Relaxed point defects in BeHgTe2 (I-42d)

Each is one defect in a periodic cell, named by the atoms that it adds and removes. Nearby atoms may have rearranged, and its site needn't be the most stable one. Unless it was free, the lattice is the bulk crystal's, which may come from another functional.

One interstitial H atom (Be24HHg24Te48, charge +1), loosely relaxed in r2SCAN+rVV10:
97
Lattice="-12.2404 0 0 -6.1202 -12.2404 0 3.0601 3.0601 17.8537" pbc="T T T"
Te -17.153 -10.622 1.449
Te -10.971 -10.645 1.427
Te -13.419 -7.705 1.464
Te -7.307 -7.696 1.479
Te -11.018 -4.527 1.469
Te -4.899 -4.526 1.469
Te -7.3 -1.566 1.493
Te -1.181 -1.584 1.471
Hg -9.31 -0.105 2.748
Hg -9.163 -6.103 2.827
Hg -3.009 -6.083 2.812
Hg -3.028 0.005 2.829
Be -6.129 -9.196 3.044
Be -12.129 -9.143 2.976
Be -12.225 -3.062 3.037
Be -6.096 -3.065 3.052
Te -13.403 -10.839 4.316
Te -4.811 -7.601 4.411
Te -7.445 -10.705 4.469
Te -10.873 -7.65 4.46
Te -13.553 -4.586 4.46
Te -7.454 -4.573 4.454
Te -10.915 -1.551 4.496
Te -4.719 -1.569 4.452
H -14.083 -9.849 5.513
Be -12.224 -6.119 5.835
Be -6.142 -6.102 5.858
Be -6.01 -0.078 5.889
Be -0.015 -0.001 5.859
Hg -9.163 -9.179 6.104
Hg -9.169 -3.082 6.106
Hg -3.023 -3.091 6.12
Hg -15.689 -8.772 6.5
Te -11.033 -4.668 7.449
Te -4.912 -4.655 7.443
Te -7.302 -1.486 7.443
Te -11.014 -10.78 7.452
Te -4.952 -10.823 7.519
Te -13.416 -7.573 7.472
Te -7.314 -7.59 7.46
Te -1.193 -1.47 7.461
Be -12.232 -9.212 8.936
Be -12.226 -3.067 8.918
Be -6.106 -3.07 8.927
Be -6.153 -9.188 8.965
Hg -9.171 -6.117 8.951
Hg -3.081 -6.088 8.994
Hg -9.123 -0.023 8.965
Hg -3.047 -0.008 8.961
Te -13.813 -10.386 10.417
Te -7.716 -10.392 10.435
Te -10.651 -7.985 10.398
Te -4.54 -7.982 10.421
Te -7.692 -4.265 10.406
Te -1.563 -4.26 10.414
Te -10.643 -1.865 10.401
Te -4.528 -1.864 10.407
Hg -12.223 -6.129 11.778
Hg -6.12 -6.115 11.796
Hg -6.103 -0.008 11.787
Hg 0.02 -0.008 11.777
Be -15.293 -9.181 11.989
Be -9.185 -9.181 11.993
Be -9.167 -3.064 11.981
Be -3.048 -3.06 11.982
Te -13.755 -7.853 13.391
Te -7.646 -7.852 13.396
Te -10.7 -4.392 13.386
Te -4.578 -4.386 13.392
Te -7.641 -1.73 13.393
Te -1.514 -1.732 13.388
Te -4.584 1.726 13.399
Te 1.541 1.725 13.392
Be -12.231 -9.184 14.803
Be -6.113 -9.185 14.797
Be -12.226 -3.061 14.797
Be -6.105 -3.052 14.801
Hg -9.171 -6.116 15
Hg -3.042 -6.117 14.992
Hg -9.167 0.002 15.005
Hg -3.043 -0.003 14.997
Te -10.748 -7.979 16.373
Te -4.62 -7.985 16.359
Te -7.582 -4.26 16.365
Te -1.46 -4.264 16.372
Te -10.75 -1.857 16.374
Te -4.623 -1.852 16.382
Te -1.463 1.85 16.375
Te -7.578 1.853 16.378
Be -9.158 -9.172 17.838
Hg -12.208 -6.109 17.821
Hg -6.058 -6.09 17.793
Be -9.158 -3.052 17.84
Be -3.036 -3.058 17.849
Hg -6.095 0.004 17.845
Hg 0.026 0.003 17.842
Be -9.165 3.058 17.84

One interstitial H atom (Be24HHg24Te48, charge -1), loosely relaxed in r2SCAN+rVV10:
97
Lattice="-12.2404 0 0 -6.1202 -12.2404 0 3.0601 3.0601 17.8537" pbc="T T T"
Hg -15.322 -9.178 0.027
Hg -9.216 -9.193 0.014
Hg -3.091 -3.024 0.023
Hg -9.105 -2.949 0.091
Te -13.351 -7.758 1.419
Te -11.039 -4.511 1.435
Te -17.167 -10.667 1.488
Te -11.034 -10.69 1.478
Te -7.331 -7.728 1.457
Te -4.907 -4.579 1.467
Te -7.192 -1.568 1.467
Te -1.204 -1.586 1.478
Hg -2.992 -6.218 2.711
Hg -9.12 -0.07 2.723
Hg -9.279 -6.227 2.753
Hg -3.07 -0.031 2.865
Be -12.225 -9.226 3.07
Be -6.143 -9.192 3.051
Be -12.257 -3.091 3.062
Be -5.602 -3.739 3.685
Te -4.779 -7.638 4.395
Te -10.919 -1.505 4.427
Te -13.612 -10.726 4.456
Te -7.491 -10.702 4.472
Te -10.921 -7.687 4.492
Te -13.623 -4.588 4.467
Te -7.702 -4.593 4.46
H -4.741 -4.588 4.466
Te -4.766 -1.549 4.524
Be -5.6 -5.454 5.233
Be -12.253 -6.096 5.849
Be 0.021 0.036 5.843
Be -6.134 0 5.862
Hg -15.306 -9.134 6.068
Hg -9.122 -9.112 6.21
Hg -9.272 -2.962 6.172
Hg -2.991 -2.959 6.236
Te -11.042 -10.762 7.44
Te -4.912 -10.733 7.441
Te -13.435 -7.588 7.452
Te -7.195 -7.615 7.464
Te -11.035 -4.677 7.487
Te -4.913 -4.609 7.457
Te -7.324 -1.461 7.466
Te -1.1 -1.421 7.515
Hg -9.102 -6.229 8.841
Be -12.241 -9.189 8.933
Hg -3.089 -6.152 8.906
Be -6.135 -3.06 8.936
Hg -9.209 0.015 8.905
Hg -3.079 -0.006 8.91
Be -6.191 -9.21 8.966
Be -12.218 -3.084 8.96
Te -13.844 -10.386 10.402
Te -7.736 -10.426 10.449
Te -10.659 -7.976 10.406
Te -4.555 -7.99 10.413
Te -7.738 -4.277 10.381
Te -1.615 -4.275 10.396
Te -4.546 -1.855 10.41
Te -10.645 -1.848 10.422
Hg -6.137 -6.108 11.744
Hg -12.245 -6.115 11.753
Hg -6.13 0.008 11.768
Hg -0.014 -0.021 11.797
Be -15.309 -9.175 11.976
Be -9.203 -9.186 11.991
Be -9.169 -3.058 11.975
Be -3.07 -3.067 11.979
Te -13.786 -7.839 13.381
Te -7.657 -7.845 13.381
Te -10.721 -4.376 13.374
Te -4.601 -4.392 13.385
Te -7.651 -1.728 13.395
Te -1.554 -1.739 13.407
Te -4.611 1.729 13.404
Te 1.526 1.728 13.39
Be -12.273 -9.175 14.796
Be -6.133 -9.187 14.792
Be -12.255 -3.065 14.802
Be -6.114 -3.055 14.802
Hg -9.199 -6.111 14.979
Hg -3.083 -6.127 15.005
Hg -9.193 -0.007 15.017
Hg -3.095 -0.014 15.035
Te -10.798 -7.939 16.337
Te -4.668 -7.978 16.375
Te -7.591 -4.273 16.351
Te -1.487 -4.278 16.371
Te -4.684 -1.85 16.409
Te -10.801 -1.846 16.383
Te -7.609 1.85 16.375
Te -1.495 1.862 16.359
Be -9.252 -9.16 17.807
Be -3.067 -9.176 17.842
Be -3.073 -3.069 17.842
Be -9.164 -3.042 17.811

One interstitial H atom (Be24HHg24Te48, atomic moments summing to 0.6 μB), relaxed in r2SCAN+rVV10:
97
Lattice="-12.2404 0 0 -6.1202 -12.2404 0 3.0601 3.0601 17.8537" pbc="T T T"
Hg -15.269 -9.172 0
Hg -9.154 -3.07 0.002
Hg -3.036 -3.056 0.008
Te -10.971 -10.642 1.422
Te -17.149 -10.627 1.467
Te -13.428 -7.69 1.477
Te -7.306 -7.686 1.471
Te -11.02 -4.532 1.473
Te -4.887 -4.537 1.475
Te -7.305 -1.577 1.474
Te -1.179 -1.577 1.474
Hg -9.152 -6.097 2.847
Hg -9.267 -0.075 2.797
Hg -3.035 0.011 2.844
Hg -3.045 -6.12 2.882
Be -6.129 -9.173 3.044
Be -12.132 -9.135 2.976
Be -12.225 -3.06 3.04
Be -6.093 -3.061 3.036
Te -13.322 -10.895 4.249
Te -4.845 -7.613 4.446
Te -7.447 -10.7 4.464
Te -10.868 -7.644 4.458
Te -13.541 -4.592 4.461
Te -7.456 -4.545 4.456
Te -4.71 -1.586 4.452
Te -10.92 -1.542 4.494
H -14.34 -10.003 5.438
Be -12.189 -6.096 5.852
Be -6.159 -6.097 5.852
Be -5.995 -0.07 5.876
Be -0.04 -0.016 5.867
Hg -9.165 -9.179 6.109
Hg -3.035 -3.122 6.138
Hg -9.149 -3.039 6.135
Hg -15.548 -8.939 6.428
Te -11.006 -4.633 7.449
Te -11.019 -10.767 7.452
Te -5.049 -10.844 7.543
Te -7.326 -7.585 7.463
Te -13.328 -7.518 7.494
Te -4.94 -4.668 7.456
Te -1.213 -1.49 7.46
Te -7.282 -1.446 7.457
Be -12.21 -9.171 8.937
Hg -9.18 -6.118 8.949
Hg -3.057 -6.12 8.927
Be -12.226 -3.062 8.928
Be -6.109 -3.059 8.931
Hg -9.163 0.022 8.917
Hg -3.044 0.009 8.947
Be -6.172 -9.188 8.97
Te -13.811 -10.374 10.396
Te -10.635 -7.981 10.426
Te -4.533 -7.982 10.402
Te -7.693 -4.26 10.409
Te -1.582 -4.261 10.402
Te -10.628 -1.86 10.394
Te -4.525 -1.857 10.407
Te -7.722 -10.39 10.455
Hg -12.235 -6.116 11.76
Hg -6.107 -6.12 11.77
Hg -6.113 0.004 11.761
Hg 0.03 -0.013 11.762
Be -15.288 -9.178 11.978
Be -9.179 -9.178 12.013
Be -9.166 -3.059 11.982
Be -3.046 -3.056 11.981
Te -13.755 -7.848 13.388
Te -7.632 -7.844 13.402
Te -10.702 -4.39 13.384
Te -4.579 -4.388 13.388
Te -7.636 -1.72 13.389
Te -1.512 -1.727 13.39
Te -4.59 1.726 13.402
Te 1.545 1.728 13.386
Be -12.234 -9.18 14.806
Be -6.103 -9.182 14.8
Be -12.224 -3.058 14.798
Be -6.108 -3.053 14.795
Hg -9.173 -6.113 15.004
Hg -3.043 -6.113 14.997
Hg -9.167 0.008 15.008
Hg -3.046 0 15.003
Te -10.751 -7.973 16.375
Te -4.611 -7.986 16.359
Te -7.583 -4.257 16.365
Te -1.451 -4.267 16.373
Te -10.751 -1.852 16.374
Te -4.623 -1.86 16.374
Te -7.574 1.853 16.382
Te -1.457 1.85 16.373
Be -15.278 -9.178 17.844
Be -9.16 -9.176 17.837
Hg -6.058 -6.093 17.811
Be -9.162 -3.052 17.842
Be -3.03 -3.055 17.845
